Relaxed structures: P63/mmc Ru(0001) on Fd-3m ZrW2(111)

4 cells of Ru(0001) on 1 of ZrW2(111), with [2-1-10] along [10-1]; the film is strained by −0.4% and −0.4% in the plane and +0.3% along its normal. The learned potential PET-MAD placed the film on the substrate, for up to three pairs of terminations. DFT then relaxed up to 6 Å on each side of the interface, with the rest of the substrate held and the rest of the film rigid, and the same atoms of each slab alone.

The interface (Ru24W12Zr6), relaxed in r2SCAN+rVV10:
42
Lattice="5.3788 0 0 -2.6894 4.6582 0 0 0 38.4" pbc="T T F"
Zr 2.7 1.557 7.154
W 0.01 0.001 7.651
Zr 0.014 3.105 8.139
W 1.354 0.778 9.727
W 4.036 0.78 9.731
W 2.696 3.099 9.73
Zr 0.003 3.104 11.389
W 2.692 1.552 11.928
Zr 0 0 12.487
W 2.692 0.001 14.134
W -1.344 2.328 14.134
W 1.351 2.326 14.133
Zr -2.684 4.656 15.77
W 0.009 3.102 16.31
Zr 2.697 1.55 16.941
W 0.013 1.516 18.488
W -1.367 3.897 18.485
W 1.385 3.892 18.488
Ru 3.977 0.815 20.64
Ru 1.349 0.807 20.659
Ru -0.02 3.124 20.717
Ru 2.671 3.098 20.661
Ru -0.02 1.549 22.779
Ru 2.671 1.57 22.808
Ru -1.378 3.908 22.782
Ru 1.343 3.911 22.779
Ru 1.325 0.799 24.927
Ru 4.009 0.798 24.924
Ru -0.025 3.126 24.893
Ru 2.666 3.121 24.927
Ru -0.016 1.569 27.047
Ru 2.673 1.569 27.047
Ru -1.361 3.898 27.047
Ru 1.329 3.898 27.047
Ru 1.329 0.794 29.202
Ru 4.019 0.794 29.202
Ru -0.015 3.123 29.202
Ru 2.674 3.123 29.202
Ru -0.014 1.569 31.258
Ru 2.675 1.569 31.258
Ru -1.359 3.898 31.258
Ru 1.33 3.898 31.258

The strained slab of P63/mmc Ru(0001) alone (Ru24), relaxed in r2SCAN+rVV10:
24
Lattice="5.3788 0 0 -2.6894 4.6582 0 0 0 24" pbc="T T F"
Ru 1.345 0.786 6.756
Ru 4.035 0.786 6.756
Ru 0 3.115 6.756
Ru 2.69 3.115 6.756
Ru 0.004 1.56 8.795
Ru 2.694 1.56 8.795
Ru -1.341 3.889 8.795
Ru 1.349 3.889 8.795
Ru 1.342 0.788 10.927
Ru 4.032 0.788 10.927
Ru -0.002 3.117 10.927
Ru 2.687 3.117 10.927
Ru 0.002 1.561 13.06
Ru 2.691 1.561 13.06
Ru -1.343 3.891 13.06
Ru 1.347 3.891 13.06
Ru 1.348 0.786 15.214
Ru 4.037 0.786 15.214
Ru 0.003 3.116 15.214
Ru 2.692 3.116 15.214
Ru 0.004 1.561 17.271
Ru 2.693 1.561 17.271
Ru -1.341 3.89 17.271
Ru 1.348 3.89 17.271

The interface (Ru24W12Zr6), relaxed in r2SCAN+rVV10:
42
Lattice="5.3788 0 0 -2.6894 4.6582 0 0 0 38.4" pbc="T T F"
W 1.327 0.755 7.288
W 4.061 0.757 7.29
W 2.691 3.127 7.29
Zr 0.003 3.102 8.756
W 2.693 1.551 9.392
Zr -2.688 4.655 9.916
W -1.342 2.329 11.572
W 1.347 2.329 11.573
W 0.002 4.655 11.571
Zr 0 0 13.228
W 0.001 3.105 13.768
Zr 2.688 1.554 14.326
W 0.003 1.54 15.97
W -1.35 3.886 15.965
W 1.358 3.886 15.969
Zr 2.693 1.551 17.654
W -0.001 0.001 18.268
Zr 0.006 3.102 18.472
Ru 1.392 0.812 20.339
Ru 2.684 3.049 20.34
Ru 3.976 0.812 20.368
Ru -0.008 3.112 20.857
Ru 5.366 0.009 22.605
Ru 2.671 0.075 22.73
Ru 1.391 2.304 22.725
Ru 3.962 2.31 22.73
Ru 1.318 0.777 24.802
Ru 4.04 0.775 24.804
Ru -0.013 3.115 24.808
Ru 2.677 3.132 24.802
Ru 2.673 0.011 26.937
Ru 5.362 0.011 26.937
Ru 1.328 2.341 26.937
Ru 4.018 2.341 26.937
Ru 1.327 0.789 29.092
Ru 4.017 0.789 29.092
Ru -0.017 3.118 29.092
Ru 2.672 3.118 29.092
Ru 2.674 0.013 31.148
Ru 5.363 0.013 31.148
Ru 1.329 2.342 31.148
Ru 4.019 2.342 31.148
